Relaxed structures: Fm-3m TiN(100) on I4/mmm Cs2HgO2(001)

2 cells of TiN(100) on 1 of Cs2HgO2(001), with [010] along [010]; the film is strained by +3.0% and +3.0% in the plane and −1.0% along its normal. The learned potential PET-MAD placed the film on the substrate, for up to three pairs of terminations. DFT then relaxed up to 6 Å on each side of the interface, with the rest of the substrate held and the rest of the film rigid, and the same atoms of each slab alone.

The interface (6 Cs, 3 Hg, 12 N, 6 O and 12 Ti atoms), relaxed in r2SCAN+rVV10:
39
Lattice="4.3577 0 0 0 4.3577 0 0 0 48" pbc="T T F"
Cs 2.184 2.185 7.119
O 0.009 0.009 7.677
Hg 0.004 0.004 9.642
O 0 0 11.61
Cs 2.179 2.179 12.023
Cs 0 0 14.519
O 2.179 2.179 14.933
Hg 2.179 2.179 16.916
O 2.179 2.179 18.9
Cs 0 0 19.313
Cs 2.179 2.179 21.809
O 0.004 0.002 22.194
Hg 4.334 4.35 24.274
Cs 2.127 2.17 27.067
O 4.164 0.012 28.294
Ti 4.165 0.013 29.979
N 1.981 0.013 30.411
N 4.16 2.19 30.411
Ti 1.981 2.191 30.548
Ti 1.982 0.013 32.484
N 4.16 0.013 32.524
N 1.981 2.191 32.491
Ti 4.16 2.19 32.484
N 1.981 0.012 34.591
Ti 4.16 0.013 34.61
Ti 1.981 2.19 34.569
N 4.16 2.191 34.591
Ti 1.979 0.012 36.685
N 4.161 0.011 36.661
N 1.982 2.19 36.661
Ti 4.158 2.191 36.685
Ti 4.16 0.01 38.749
Ti 1.981 2.189 38.749
N 1.982 0.01 38.769
N 4.161 2.189 38.769
Ti 1.983 0.009 40.721
Ti 4.162 2.188 40.721
N 4.163 0.012 40.876
N 1.984 2.191 40.876

The slab of I4/mmm Cs2HgO2(001) alone (6 Cs, 3 Hg and 6 O atoms), relaxed in r2SCAN+rVV10:
15
Lattice="4.3577 0 0 0 4.3577 0 0 0 33.6" pbc="T T F"
Cs 2.184 2.185 6.992
O 0.009 0.009 7.551
Hg 0.004 0.004 9.516
O 0 0 11.484
Cs 2.179 2.179 11.897
Cs 0 0 14.393
O 2.179 2.179 14.806
Hg 2.179 2.179 16.79
O 2.179 2.179 18.773
Cs 0 0 19.187
Cs 2.179 2.179 21.683
O 0 0.002 22.107
Hg 0.001 4.356 24.073
O 0.002 4.354 26.039
Cs 2.176 2.171 26.521

The strained slab of Fm-3m TiN(100) alone (12 N and 12 Ti atoms), relaxed in r2SCAN+rVV10:
24
Lattice="4.3577 0 0 0 4.3577 0 0 0 24" pbc="T T F"
N 1.976 0.015 6.764
N 4.155 2.194 6.763
Ti 4.155 0.014 6.907
Ti 1.976 2.193 6.907
Ti 1.976 0.015 8.908
N 4.155 0.015 8.856
N 1.976 2.194 8.856
Ti 4.155 2.194 8.908
N 1.976 0.015 10.985
Ti 4.155 0.015 10.95
Ti 1.976 2.194 10.95
N 4.155 2.194 10.985
N 4.157 0.014 13.033
N 1.978 2.193 13.033
Ti 1.975 0.015 13.057
Ti 4.154 2.194 13.057
N 1.978 0.013 15.14
Ti 4.155 0.013 15.12
Ti 1.976 2.192 15.12
N 4.156 2.192 15.14
Ti 1.978 0.012 17.093
Ti 4.157 2.191 17.093
N 4.158 0.015 17.247
N 1.979 2.194 17.247
